Relaxed surfaces of ZrNb6 (R-3)

Miller indices refer to the conventional cell with roughly a = 12.5 Å, c = 2.9 Å. A slab's termination, or an adsorbate's site, needn't be the most stable one. Unless it was free, the lattice is the bulk crystal's, which may come from another functional.

A (10-10) slab (24 Nb and 4 Zr atoms), relaxed in r2SCAN:
28
Lattice="2.9195 0 0 0 12.4408 0 0 0 28.76" pbc="T T F"
Nb 1.129 1.669 7.822
Nb 2.025 11.612 8.196
Nb 2.849 9.102 8.612
Zr 0.895 6.266 8.752
Nb 2.056 3.504 9.513
Nb 0.139 0.914 10.179
Nb 0.976 10.661 10.638
Nb 1.934 8.008 10.94
Nb 2.858 5.324 11.376
Nb 0.991 2.748 12.138
Zr 2.018 0.015 12.764
Nb 0.047 9.716 13.15
Nb 0.975 7.134 13.385
Nb 1.86 4.433 13.961
Nb 0.086 1.788 14.799
Nb 0.971 11.527 15.375
Nb 1.9 8.945 15.61
Zr 2.848 6.205 15.996
Nb 0.955 3.473 16.622
Nb 2.008 0.896 17.384
Nb 0.012 10.654 17.82
Nb 0.971 8.001 18.122
Nb 1.807 5.307 18.581
Nb 2.81 2.716 19.247
Zr 1.051 12.396 20.008
Nb 2.016 9.559 20.148
Nb 2.84 7.049 20.564
Nb 0.817 4.551 20.938

A (3-1-21) slab (30 Nb and 5 Zr atoms), relaxed in r2SCAN:
35
Lattice="7.2483 0 0 -3.0362 7.5845 0 0 0 24.6185" pbc="T T F"
Zr 3.846 5.894 7.407
Nb 0.345 1.757 7.677
Nb 3.072 2.785 7.727
Nb -1.421 3.752 7.699
Nb 1.139 4.844 7.698
Nb 4.895 0.649 7.752
Nb -0.676 7.177 7.754
Zr 0.002 0.003 9.85
Nb 0.77 3.305 9.939
Nb -1.09 5.426 9.908
Nb 1.515 6.507 9.917
Nb 2.707 1.166 9.973
Nb 5.325 2.228 9.994
Nb 3.47 4.379 9.954
Nb 4.929 0.507 12.296
Zr 0.392 1.655 12.309
Nb 3.103 2.804 12.322
Nb -1.541 3.882 12.324
Nb 1.164 4.928 12.29
Nb 3.832 5.967 12.329
Nb -0.711 7.013 12.294
Nb 2.707 1.083 14.624
Nb 5.326 2.145 14.645
Nb 0.014 0.006 14.679
Nb 3.481 4.388 14.702
Nb -1.162 5.469 14.711
Nb 1.526 6.516 14.664
Zr 0.782 3.308 14.769
Nb 4.96 0.525 16.892
Nb 0.439 1.554 16.942
Nb 3.138 2.662 16.866
Nb 5.672 3.718 16.865
Nb 3.857 6.051 16.921
Nb -0.832 7.143 16.919
Zr 1.15 5.001 17.211

A (11-20) slab (18 Nb and 3 Zr atoms), relaxed in r2SCAN with the first 11 atoms held:
21
Lattice="2.9195 0 0 0.9732 7.1827 0 0 0 32.742" pbc="T T F"
Nb 0.928 5.69 11.924
Nb 0.928 0.987 12.801
Zr 1.946 3.591 13.72
Nb 2.964 6.196 14.64
Nb 2.964 1.493 15.516
Nb 0.928 4.098 16.436
Nb 1.991 6.677 17.226
Nb 1.902 2.098 18.145
Nb 2.875 4.578 19.022
Zr 0 0 19.941
Nb 1.018 2.605 20.86
Zr 2.86 0.031 7.617
Nb 0.996 2.544 8.493
Nb 1.952 5.115 9.315
Nb 1.901 0.512 10.209
Nb 2.934 3.109 10.976
Nb 2.004 5.036 21.765
Nb 1.928 0.476 22.58
Nb 2.986 3.049 23.487
Nb 1.047 5.632 24.312
Nb 1.007 0.837 24.949

A (41-50) slab (30 Nb and 5 Zr atoms), relaxed in r2SCAN:
35
Lattice="2.9195 0 0 -0.9732 19.0037 0 0 0 24.5021" pbc="T T F"
Zr 1.984 6.754 7.438
Nb 0.088 3.922 7.625
Nb 1.036 1.436 7.701
Nb 0.9 9.67 7.663
Nb -0.024 12.241 7.69
Nb 1.925 14.893 7.739
Nb 0.849 17.523 7.759
Nb 0.963 5.403 9.789
Nb 0.013 8.152 9.778
Nb 1.948 2.739 9.936
Nb 1.885 10.853 9.87
Nb 0.99 13.604 9.917
Nb 0.003 16.237 9.983
Zr 1.942 18.982 9.961
Nb -0.064 4.076 12.141
Nb 1.977 6.807 12.067
Nb 0.995 9.392 12.171
Zr 0 12.217 12.251
Nb 1.925 15.041 12.331
Nb 1.038 1.354 12.361
Nb 0.942 17.626 12.435
Zr 0.978 5.451 14.541
Nb -0.003 8.197 14.519
Nb 1.945 2.691 14.566
Nb 1.929 10.829 14.585
Nb 1.034 13.581 14.632
Nb 0.01 0.027 14.713
Nb -0.013 16.281 14.724
Nb 2.07 6.91 16.744
Nb -0.063 3.994 16.802
Nb 0.995 9.54 16.763
Nb 0.024 12.193 16.812
Nb 2.02 14.764 16.839
Nb 0.885 1.508 16.877
Zr 0.935 17.679 17.064

A (10-11) slab (24 Nb and 4 Zr atoms), relaxed in r2SCAN:
28
Lattice="7.2483 0 0 -3.4282 6.3864 0 0 0 25.7619" pbc="T T F"
Nb 0.725 2.868 7.887
Nb 5.22 2.139 8.161
Nb 2.628 0.943 8.426
Zr 3.714 6.336 8.401
Nb 1.058 5.32 9.211
Nb -1.498 4.341 9.534
Nb 3.016 3.3 9.797
Nb 0.327 2.29 10.361
Nb 4.89 1.357 10.688
Nb 2.287 0.343 11.074
Zr 3.41 5.652 11.403
Nb 0.704 4.666 11.944
Nb -1.931 3.684 12.334
Nb 2.649 2.706 12.697
Nb -0.005 1.715 13.065
Nb 4.575 0.737 13.428
Nb -1.488 6.141 13.818
Zr 3.054 5.155 14.359
Nb 0.357 4.078 14.688
Nb 5.002 3.064 15.074
Nb 2.318 2.13 15.401
Nb -0.372 1.121 15.965
Nb 4.143 0.08 16.228
Nb -1.842 5.487 16.551
Nb 0.016 3.478 17.336
Zr 2.75 4.471 17.361
Nb 4.673 2.281 17.601
Nb 1.92 1.553 17.875

A (14-50) slab (30 Nb and 5 Zr atoms), relaxed in r2SCAN with the first 14 atoms held:
35
Lattice="2.9195 0 0 0.9732 19.0037 0 0 0 28.0154" pbc="T T F"
Nb 1.902 10.715 11.822
Nb 2.964 3.518 12.202
Nb 1.991 15.342 12.452
Zr 2.919 8.144 12.832
Nb 0.928 0.947 13.212
Nb 2.875 12.771 13.462
Nb 1.018 5.574 13.842
Nb 2.875 17.502 14.173
Nb 1.018 10.305 14.553
Nb 1.991 3.125 14.803
Zr 0.973 14.931 15.183
Nb 1.902 7.734 15.563
Nb 2.875 0.555 15.813
Nb 1.991 12.361 16.193
Nb 2.017 8.843 7.782
Zr 1.905 13.653 8.259
Nb 2.951 6.452 8.614
Nb 2.993 11.057 9.173
Nb 0.915 4.056 9.62
Nb 2.968 15.701 9.93
Nb 1.049 8.578 10.179
Zr 1.88 1.371 10.434
Nb 0.955 13.173 10.848
Nb 1.92 5.992 11.189
Nb 0.945 17.806 11.575
Nb 2.919 5.224 16.437
Nb 1.962 17.086 16.836
Nb 2.949 9.929 17.184
Zr 1.057 2.663 17.606
Nb 2.832 14.518 17.805
Nb 0.993 7.351 17.907
Nb 1.978 -0.001 18.401
Nb 0.973 12.08 18.818
Nb 0.898 16.569 19.403
Nb 1.828 14.133 20.206

A (02-21) slab (24 Nb and 4 Zr atoms), relaxed in r2SCAN with the first 10 atoms held:
28
Lattice="7.4417 0 0 -2.9573 6.8289 0 0 0 24.8029" pbc="T T F"
Nb 2.237 6.678 10.825
Nb 1.518 3.987 11.151
Zr 0.764 1.163 11.497
Nb 4.493 5.168 11.843
Nb 3.775 2.476 12.169
Nb 0.098 6.535 12.634
Nb -0.764 3.783 12.928
Nb 5.958 1.012 13.392
Nb 2.282 5.15 13.718
Zr 1.527 2.325 14.064
Nb -1.403 4.136 7.847
Nb 5.035 1.528 8.082
Nb 1.374 5.673 8.439
Nb 0.641 2.933 8.661
Zr 4.41 6.788 8.742
Nb 3.698 4.06 9.306
Nb 2.945 1.399 9.624
Nb -0.736 5.39 10.121
Nb 5.892 2.597 10.438
Nb -2.168 6.356 14.333
Nb 4.52 3.615 14.736
Nb 3.789 0.777 15.218
Nb 0.029 4.905 15.462
Nb -0.707 2.124 15.87
Nb 3.101 6.213 16.207
Nb 1.454 0.575 16.731
Zr 2.34 3.391 16.708
Nb 5.207 4.84 16.961

A (40-41) slab (72 Nb and 12 Zr atoms), relaxed in r2SCAN:
84
Lattice="8.1697 0 0 2.6056 16.1303 0 0 0 26.878" pbc="T T F"
Zr 2.79 15.977 7.623
Nb 8.011 15.213 8.09
Nb 6.628 7.084 8.203
Nb 5.3 14.332 8.317
Nb 3.932 6.316 8.355
Nb 2.645 13.415 8.468
Nb 1.288 5.483 8.608
Nb 6.649 4.662 8.761
Nb 8.022 12.683 8.757
Nb 3.853 3.642 8.946
Nb 5.299 11.689 8.978
Zr 6.739 1.699 9.197
Nb 1.343 2.703 9.239
Zr 8.232 9.707 9.216
Nb 2.768 10.811 9.223
Nb 3.978 0.776 9.755
Nb 5.311 8.827 9.801
Nb 2.611 7.966 10.059
Nb 3.933 16.022 10.137
Nb 8.032 6.971 10.45
Nb 9.384 15.065 10.356
Nb 5.249 6.127 10.733
Nb 6.645 14.175 10.67
Nb 2.568 5.124 10.925
Nb 3.941 13.205 10.915
Nb 9.457 12.29 11.134
Nb 8.113 4.212 11.164
Zr 5.372 3.232 11.365
Zr 6.748 11.278 11.358
Nb 2.609 2.362 11.738
Nb 3.951 10.416 11.73
Nb 8.1 1.489 12.037
Nb 9.455 9.537 11.989
Nb 5.425 0.499 12.328
Nb 6.734 8.572 12.38
Nb 3.944 7.739 12.639
Nb 5.276 15.819 12.597
Nb 1.233 6.78 12.887
Nb 2.549 14.852 12.853
Nb 8.105 13.915 13.132
Nb 6.741 5.851 13.206
Zr 3.949 4.887 13.447
Zr 5.347 12.981 13.431
Nb 1.191 3.953 13.746
Nb 2.555 12.016 13.672
Nb 6.747 3.016 14.025
Nb 8.063 11.088 13.991
Nb 5.352 10.129 14.239
Nb 4.02 2.048 14.281
Nb 2.562 9.296 14.498
Nb 1.265 1.238 14.55
Nb 6.76 0.248 14.841
Nb 8.011 8.33 14.889
Nb 5.345 7.451 15.148
Nb 6.687 15.506 15.14
Zr 2.548 6.59 15.52
Zr 3.924 14.636 15.513
Nb 8.009 5.577 15.744
Nb 9.353 13.656 15.714
Nb 5.355 4.662 15.963
Nb 6.728 12.744 15.953
Nb 4.047 11.74 16.145
Nb 2.651 3.693 16.208
Nb 9.433 10.897 16.428
Nb 8.081 2.803 16.522
Nb 5.362 1.846 16.741
Nb 6.685 9.902 16.819
Nb 2.712 0.961 17.123
Nb 3.985 9.041 17.077
Nb 7.953 15.164 17.639
Zr 8.121 0.039 17.681
Nb 6.528 7.057 17.655
Zr 9.233 8.161 17.662
Nb 3.997 6.179 17.9
Nb 5.443 14.226 17.932
Nb 1.274 5.185 18.121
Nb 2.647 13.206 18.117
Nb 8.008 12.384 18.27
Nb 6.651 4.453 18.41
Nb 5.364 11.551 18.523
Nb 3.996 3.535 18.561
Nb 2.668 10.783 18.675
Nb 1.285 2.655 18.788
Zr 6.506 1.891 19.255

A (12-30) slab (48 Nb and 8 Zr atoms), relaxed in r2SCAN with the first 21 atoms held:
56
Lattice="2.9195 0 0 0 32.9153 0 0 0 28.5366" pbc="T T F"
Nb 0.928 4.751 12.92
Nb 1.018 9.42 12.882
Nb 1.018 18.76 12.939
Zr 0.973 28.213 12.93
Nb 0.928 32.882 12.892
Nb 0.928 14.091 12.977
Nb 1.018 23.544 12.967
Nb 1.902 7.02 14.25
Nb 1.991 16.474 14.24
Zr 1.946 2.351 14.287
Nb 1.902 11.804 14.277
Nb 1.902 21.144 14.334
Nb 1.991 25.813 14.297
Nb 1.991 30.597 14.325
Zr 0 9.404 15.644
Nb 2.875 14.074 15.607
Nb 2.875 18.858 15.635
Nb 0.045 23.527 15.597
Nb 0.045 4.735 15.682
Nb 2.875 28.197 15.692
Nb 0.045 32.866 15.654
Zr 2.891 0.023 7.607
Nb 0.068 28.182 7.854
Nb 1.064 30.573 8.908
Nb 1.007 2.322 8.95
Zr 0.916 7.071 8.984
Nb 0.983 25.948 9.009
Nb 1.923 0.009 10.244
Nb 1.954 4.689 10.243
Nb 1.984 9.375 10.348
Zr 1.926 14.162 10.339
Nb 2.022 28.29 10.264
Nb 1.87 23.722 10.35
Nb 0.024 2.407 11.483
Nb 2.892 7.042 11.62
Nb 0.003 11.751 11.641
Zr 2.793 21.139 11.555
Nb 2.885 25.863 11.613
Nb 2.885 30.67 11.625
Nb 0.036 16.454 11.673
Nb 0.996 21.13 16.741
Nb 1.031 25.86 16.926
Nb 0.938 2.333 16.975
Nb 0.988 6.916 17.035
Nb 0.989 11.74 16.979
Nb 1.024 30.562 16.99
Zr 1.078 16.409 17.054
Nb 1.945 28.094 18.06
Nb 2.013 0.003 18.271
Nb 1.844 9.296 18.295
Nb 1.965 13.844 18.252
Nb 1.961 4.647 18.365
Nb 0.012 2.209 19.379
Nb 2.85 11.566 19.582
Nb 2.904 7.033 19.659
Nb 0.849 9.28 20.723

A (21-31) slab (30 Nb and 5 Zr atoms), relaxed in r2SCAN with the first 13 atoms held:
35
Lattice="7.2483 0 0 3.0362 7.5845 0 0 0 26.4797" pbc="T T F"
Nb 4.139 1.278 11.226
Nb 1.934 3.687 11.466
Nb 6.829 6.153 11.862
Nb 1.551 0.921 12.245
Zr 6.464 3.311 12.532
Nb 4.13 5.7 12.819
Nb 6.099 0.468 13.203
Nb 3.747 2.934 13.599
Nb 8.79 5.343 13.838
Nb 3.401 0.224 14.234
Nb 1.159 2.576 14.618
Zr 6.072 4.966 14.905
Nb 3.738 7.356 15.192
Nb 5.179 5.21 7.83
Zr 3.073 7.48 7.769
Nb 4.737 2.443 8.292
Nb 2.633 4.793 8.506
Nb 7.569 7.243 8.899
Nb 2.347 2.108 9.145
Nb 7.18 4.567 9.502
Nb 4.917 6.855 9.893
Zr 6.868 1.657 10.024
Nb 4.499 4.033 10.514
Nb 9.49 6.448 10.8
Nb 5.724 2.132 15.587
Nb 3.362 4.602 15.933
Nb 8.315 6.987 16.203
Nb 2.966 1.789 16.519
Nb 7.937 4.115 16.999
Nb 7.508 1.288 17.536
Zr 5.58 6.562 17.492
Nb 5.154 3.676 17.89
Nb 2.763 6.126 18.061
Nb 4.872 1.05 18.278
Nb 2.579 3.315 18.592

A (4-3-11) slab (60 Nb and 10 Zr atoms), relaxed in r2SCAN:
70
Lattice="8.6757 0 0 -3.7635 14.3998 0 0 0 25.4412" pbc="T T F"
Zr 4.684 14.361 7.609
Nb 3.679 6.477 8.18
Nb 1.674 13.648 8.201
Nb 0.562 5.455 8.439
Nb -1.495 12.755 8.376
Nb 3.926 11.889 8.544
Nb 5.976 4.829 8.585
Nb 2.882 4.033 8.749
Nb 0.771 11.191 8.804
Nb -0.643 3.048 9.027
Nb -2.559 10.327 9.031
Zr 1.781 1.301 9.284
Nb 5.015 2.214 9.277
Zr -0.284 8.49 9.287
Nb 3.021 9.438 9.311
Nb 5.27 7.687 9.909
Nb 7.106 0.441 9.987
Nb 2.089 6.769 10.245
Nb 0.143 13.936 10.295
Nb -1.125 5.872 10.495
Nb -3.105 13.087 10.495
Nb 4.366 5.071 10.81
Nb 2.38 12.249 10.856
Nb 1.063 4.167 11.04
Nb -0.923 11.34 11.06
Nb 6.57 3.345 11.37
Nb 4.6 10.502 11.384
Zr 3.321 2.435 11.621
Zr 1.32 9.605 11.625
Nb -1.833 8.8 11.928
Nb 0.124 1.649 11.965
Nb 5.608 0.764 12.279
Nb 3.661 7.945 12.293
Nb 0.4 6.998 12.57
Nb -1.497 14.23 12.56
Nb 5.906 6.287 12.871
Nb 4.038 13.456 12.881
Nb 2.644 5.341 13.148
Nb 0.697 12.522 13.162
Nb -0.538 4.485 13.513
Nb -2.494 11.637 13.477
Zr 4.985 3.681 13.816
Zr 2.985 10.851 13.82
Nb 1.705 2.784 14.057
Nb -0.265 9.941 14.071
Nb 7.229 1.946 14.381
Nb 5.242 9.118 14.402
Nb 3.925 1.036 14.586
Nb 1.939 8.215 14.631
Nb 0.735 0.199 14.947
Nb -1.246 7.414 14.946
Nb 2.399 13.749 15.147
Nb 4.216 6.516 15.196
Nb 1.035 5.598 15.532
Nb -0.801 12.844 15.455
Nb 3.284 3.848 16.13
Zr 6.589 4.795 16.154
Nb 1.29 11.071 16.164
Zr 4.524 11.985 16.157
Nb 0.189 2.959 16.41
Nb -1.728 10.238 16.415
Nb 5.534 2.095 16.637
Nb 3.423 9.253 16.692
Nb 2.379 1.397 16.898
Nb 0.329 8.457 16.857
Nb 5.743 7.83 17.003
Nb 7.8 0.531 17.066
Nb 0.867 14.038 17.24
Nb 2.626 6.809 17.261
Zr -2.142 13.324 17.832

A (12-32) slab (48 Nb and 8 Zr atoms), relaxed in r2SCAN:
56
Lattice="7.4417 0 0 -0.7636 12.7559 0 0 0 24.7283" pbc="T T F"
Zr 3.549 6.258 7.423
Nb 2.915 0.849 7.836
Nb 0.802 2.876 7.793
Nb 1.174 8.035 7.809
Nb 6.591 9.718 7.803
Nb 4.086 11.363 7.773
Nb 5.65 4.205 7.855
Zr 0.022 0.027 8.547
Nb 0.613 5.542 8.909
Nb 1.49 10.943 8.933
Nb 2.953 3.749 9.023
Nb 5.865 7.316 9.009
Nb 3.68 9.117 8.953
Nb 5.153 1.848 9.09
Nb 2.192 1.287 10.303
Nb -0.031 3.155 10.278
Nb 5.138 4.904 10.335
Zr 2.853 6.782 10.27
Nb 5.902 10.373 10.283
Nb 3.639 12.159 10.269
Nb 0.577 8.553 10.372
Zr 6.72 0.617 11.594
Nb 4.406 2.484 11.735
Nb -0.112 6.114 11.716
Nb 2.885 9.789 11.714
Nb 0.755 11.549 11.67
Nb 2.159 4.305 11.77
Nb 5.121 7.993 11.782
Nb 2.987 12.697 12.946
Nb 1.542 1.82 13.012
Nb 6.713 3.629 12.959
Nb 4.466 5.451 12.993
Nb 5.223 10.901 13.014
Zr 2.152 7.317 13.134
Nb -0.089 9.141 13.058
Nb 3.734 3.03 14.393
Nb 6.68 6.647 14.425
Nb 2.206 10.317 14.445
Nb 0.09 12.137 14.356
Zr 6.019 1.152 14.458
Nb 1.461 4.78 14.451
Nb 4.47 8.531 14.459
Nb 3.719 6.086 15.638
Nb 3.007 0.618 15.72
Nb 5.919 4.185 15.706
Nb 0.817 2.392 15.82
Nb 6.619 9.747 15.795
Nb 4.428 11.573 15.775
Zr 1.408 7.907 16.182
Nb 3.222 3.73 16.874
Nb 0.628 5.058 16.936
Nb 5.957 7.085 16.892
Nb 1.518 10.972 16.925
Nb -0.508 12.655 16.919
Nb 4.022 9.327 16.955
Zr 5.323 1.676 17.305

A (70-71) slab (48 Nb and 8 Zr atoms), relaxed in r2SCAN:
56
Lattice="9.8993 0 0 2.0818 9.6779 0 0 0 24.642" pbc="T T F"
Zr 2.129 1.83 7.524
Nb 10.821 4.557 7.741
Nb 10.19 6.988 7.685
Nb 6.414 3.187 7.84
Nb 5.521 5.789 7.783
Nb 4.754 8.464 7.803
Nb 6.889 0.246 7.863
Zr 11.924 9.615 8.54
Nb 3.564 4.066 8.929
Nb 8.187 5.474 8.934
Nb 2.791 6.782 8.941
Nb 4.451 1.314 8.996
Nb 9 2.796 8.969
Nb 7.245 8.186 9.023
Zr 9.931 8.082 10.225
Nb 4.479 9.394 10.245
Nb 6.985 1.195 10.263
Nb 1.573 2.497 10.268
Nb 6.164 3.902 10.252
Nb 10.687 5.247 10.337
Nb 5.267 6.62 10.286
Nb 4.126 2.212 11.619
Nb 9.558 0.872 11.653
Nb 8.742 3.597 11.685
Nb 3.264 4.965 11.654
Zr 7.894 6.476 11.731
Nb 2.568 7.809 11.687
Nb 6.994 9.259 11.716
Nb 6.778 1.865 12.926
Zr 5.878 4.648 12.911
Nb 2.132 0.575 12.989
Nb 1.304 3.316 12.954
Nb 10.508 6.159 12.987
Nb 5.03 7.527 12.957
Nb 9.646 8.912 13.023
Nb 3.084 5.877 14.305
Nb 4.705 0.252 14.379
Nb 9.293 1.73 14.397
Zr 3.84 3.043 14.417
Nb 8.505 4.504 14.356
Nb 7.608 7.223 14.39
Nb 2.299 8.627 14.374
Nb 7.239 0.133 15.646
Nb 6.527 2.938 15.619
Nb 1.082 4.343 15.701
Nb 5.584 5.65 15.708
Nb 10.208 7.058 15.713
Nb 4.772 8.328 15.673
Zr 1.847 1.509 16.102
Nb 4.801 1.2 16.779
Nb 9.018 2.66 16.839
Nb 7.357 7.937 16.802
Nb 8.251 5.335 16.859
Nb 2.951 6.567 16.901
Nb 3.582 4.136 16.957
Zr 11.643 9.294 17.118

A (13-41) slab (30 Nb and 5 Zr atoms), relaxed in r2SCAN:
35
Lattice="7.4417 0 0 -2.1938 8.3937 0 0 0 25.1433" pbc="T T F"
Nb 2.395 0.378 7.841
Nb 5.279 1.894 8.113
Zr 3.785 4.59 8.236
Nb 0.789 3.195 8.387
Nb -0.527 6.137 8.773
Nb 2.188 7.715 8.964
Nb 0.083 0.777 9.33
Nb 3.041 2.156 9.698
Nb 6.031 3.671 9.948
Nb 1.574 5.089 10.176
Zr 4.459 6.561 10.321
Nb 0.054 7.997 10.775
Nb 5.231 1.123 11.061
Nb 0.802 2.608 11.429
Nb 3.749 3.999 11.649
Nb -0.695 5.471 11.946
Nb 2.247 6.951 12.241
Zr 0 0 12.572
Nb 3 1.443 12.902
Nb 5.943 2.923 13.197
Nb 1.499 4.395 13.494
Nb 4.446 5.786 13.714
Nb 0.017 7.27 14.082
Nb 5.194 0.396 14.368
Zr 0.789 1.833 14.822
Nb 3.674 3.305 14.967
Nb -0.783 4.723 15.196
Nb 2.207 6.238 15.446
Nb 5.165 7.617 15.814
Nb 3.06 0.679 16.18
Nb 5.775 2.256 16.371
Nb 4.459 5.198 16.756
Zr 1.463 3.804 16.907
Nb -0.031 6.5 17.03
Nb 2.853 8.016 17.302

A (32-51) slab (36 Nb and 6 Zr atoms), relaxed in r2SCAN:
42
Lattice="7.2483 0 0 2.6443 9.5396 0 0 0 25.9518" pbc="T T F"
Nb 3.927 4.27 7.794
Nb 6.273 2.097 8.023
Zr 6.128 6.474 8.147
Nb 3.553 9.061 8.181
Nb 1.209 4.28 8.726
Nb 3.51 1.983 8.802
Nb 8.438 9.011 9.028
Nb 3.383 6.524 9.368
Nb 5.728 4.11 9.734
Nb 0.735 1.678 9.891
Zr 5.69 8.774 9.944
Nb 7.975 6.462 10.429
Nb 3.016 4.068 10.728
Nb 5.356 1.566 10.933
Nb 3.004 8.681 11.215
Nb 5.333 6.278 11.512
Nb 7.588 3.891 11.762
Zr 2.646 1.412 12.001
Nb 7.606 8.567 12.297
Nb 2.621 6.216 12.585
Nb 4.965 3.742 12.832
Nb 7.18 1.306 13.12
Nb 4.92 8.372 13.367
Nb 7.183 6.021 13.655
Zr 2.251 3.636 13.951
Nb 4.557 1.157 14.19
Nb 9.457 8.31 14.44
Nb 4.537 5.907 14.737
Nb 6.789 3.482 15.019
Nb 1.88 0.98 15.224
Nb 6.814 8.126 15.522
Zr 1.851 5.813 16.008
Nb 4.162 3.37 16.061
Nb 6.417 0.938 16.218
Nb 4.157 8.064 16.584
Nb 6.351 5.576 16.923
Nb 1.387 3.065 17.15
Nb 3.688 0.768 17.225
Nb 3.988 5.526 17.771
Zr 8.661 8.113 17.805
Nb 5.871 2.951 17.928
Nb 0.97 0.778 18.158
